Relaxed structures: P-4m2 InGaP2(112) [zincblende (110)] on Pm-3m BaSnO3(110)

1 cell of InGaP2(112) on 2 of BaSnO3(110), with [1-10] along [1-10]; the film is strained by +3.5% and +2.8% in the plane and −1.8% along its normal. The learned potential PET-MAD placed the film on the substrate, for up to three pairs of terminations. DFT then relaxed up to 6 Å on each side of the interface, with the rest of the substrate held and the rest of the film rigid, and the same atoms of each slab alone.

The interface (14 Ba, 11 Ga, 11 In, 42 O, 22 P and 14 Sn atoms), relaxed in r2SCAN+rVV10:
114
Lattice="0 5.8312 0 -8.2465 0 0 0 0 56" pbc="T T F"
O -6.184 4.471 7.228
O -2.061 4.471 7.228
Ba -8.245 5.684 8.236
Ba -4.122 5.684 8.236
O -8.245 2.621 8.38
O -4.122 2.621 8.38
Sn -6.183 2.974 8.477
Sn -2.06 2.974 8.477
O -6.185 1.304 9.676
O -2.061 1.304 9.676
O -6.188 4.23 10.048
O -2.065 4.23 10.048
O -4.124 0.017 11.307
O -0.001 0.017 11.307
Sn -6.185 5.826 11.311
Sn -2.062 5.826 11.311
Ba -4.126 2.889 11.358
Ba -0.003 2.889 11.358
O -6.185 1.458 12.78
O -2.062 1.458 12.78
O -6.185 4.373 12.78
O -2.062 4.373 12.78
Ba -4.123 0 14.238
Ba 0 0 14.238
Sn -6.185 2.916 14.238
O -4.123 2.916 14.238
Sn -2.062 2.916 14.238
O 0 2.916 14.238
O -6.185 1.458 15.696
O -2.062 1.458 15.696
O -6.185 4.373 15.696
O -2.062 4.373 15.696
Sn -6.185 0 17.154
O -4.123 0 17.154
Sn -2.062 0 17.154
O 0 0 17.154
Ba -4.123 2.916 17.154
Ba 0 2.916 17.154
O -6.185 1.458 18.611
O -2.062 1.458 18.611
O -6.185 4.373 18.611
O -2.062 4.373 18.611
Ba -4.123 0 20.069
Ba 0 0 20.069
Sn -6.185 2.916 20.069
O -4.123 2.916 20.069
Sn -2.062 2.916 20.069
O 0 2.916 20.069
O -6.185 1.458 21.527
O -2.062 1.458 21.527
O -6.185 4.373 21.527
O -2.062 4.373 21.527
Ba -8.238 2.91 22.939
Ba -4.128 2.91 22.934
O -8.243 0.004 22.972
O -4.123 0.044 22.976
Sn -6.184 5.822 22.998
Sn -2.059 5.824 22.992
O -2.089 4.266 24.283
O -6.149 4.302 24.358
O -6.217 1.259 24.642
O -2.024 1.233 24.666
O -4.116 2.763 25.679
O -8.243 2.887 25.656
Sn -6.179 2.907 25.81
Sn -2.057 2.931 25.768
Ba -8.238 5.691 26.094
Ba -4.13 5.702 26.061
O -2.101 4.32 27.183
O -6.148 4.227 27.299
P -8.175 1.934 28.713
P -4.297 1.772 28.8
In -2.158 3.195 29.047
Ga -6.179 3.275 28.988
In -0.058 0.431 30.747
P -6.146 4.864 30.743
Ga -4.196 0.463 30.776
P -2.226 4.873 30.909
P -4.115 1.931 32.691
P -0.181 1.915 32.832
In -6.277 3.325 32.771
Ga -2.144 3.36 32.779
In -4.226 0.419 34.739
Ga -0.109 0.454 34.734
P -2.075 4.839 34.663
P -6.386 4.847 34.81
P -0.04 1.923 36.633
In -2.192 3.335 36.709
Ga -6.321 3.37 36.704
P -4.351 1.932 36.78
P -6.252 4.839 38.602
In -0.157 0.419 38.679
Ga -4.286 0.454 38.674
P -2.316 4.847 38.75
P -4.218 1.923 40.572
In -6.369 3.335 40.649
Ga -2.251 3.37 40.644
P -0.282 1.932 40.72
P -2.183 4.839 42.542
In -4.334 0.419 42.619
Ga -0.216 0.454 42.614
P -6.494 4.847 42.689
P -0.138 1.885 44.534
In -2.277 3.317 44.558
Ga -6.427 3.357 44.56
P -4.446 1.918 44.667
P -6.344 4.856 46.471
Ga -4.372 0.439 46.588
P -2.412 4.841 46.626
In -0.26 0.416 46.655
Ga -2.37 2.965 48.047
In -6.409 2.959 48.115
P -4.268 1.695 48.621
P -0.389 1.909 48.744

The strained slab of P-4m2 InGaP2(112) [zincblende (110)] alone (11 Ga, 11 In and 22 P atoms), relaxed in r2SCAN+rVV10:
44
Lattice="0 5.8312 0 -8.2465 0 0 0 0 33.6" pbc="T T F"
P -8.171 1.905 6.731
P -4.311 1.685 6.855
In -2.159 2.936 7.352
Ga -6.201 2.954 7.455
In -0.063 0.411 8.81
Ga -4.183 0.439 8.884
P -6.148 4.843 8.852
P -2.224 4.846 8.997
P -4.114 1.91 10.813
P -0.184 1.879 10.937
In -6.285 3.305 10.914
Ga -2.138 3.346 10.908
P -2.073 4.827 12.786
In -4.224 0.408 12.863
Ga -0.107 0.443 12.858
P -6.384 4.836 12.934
P -0.038 1.912 14.756
In -2.19 3.323 14.833
Ga -6.319 3.359 14.828
P -4.349 1.92 14.903
P -6.25 4.827 16.726
Ga -4.284 0.443 16.798
In -0.155 0.408 16.803
P -2.314 4.836 16.873
P -4.216 1.912 18.696
P -0.28 1.92 18.843
In -6.367 3.323 18.773
Ga -2.249 3.359 18.768
In -4.332 0.408 20.742
Ga -0.214 0.443 20.738
P -2.181 4.827 20.666
P -6.492 4.836 20.813
P -0.136 1.874 22.658
Ga -6.425 3.345 22.683
In -2.276 3.306 22.682
P -4.444 1.906 22.791
P -6.342 4.845 24.595
Ga -4.37 0.427 24.712
P -2.41 4.829 24.75
In -0.258 0.404 24.779
In -6.407 2.948 26.239
Ga -2.368 2.953 26.171
P -4.266 1.683 26.745
P -0.388 1.897 26.868
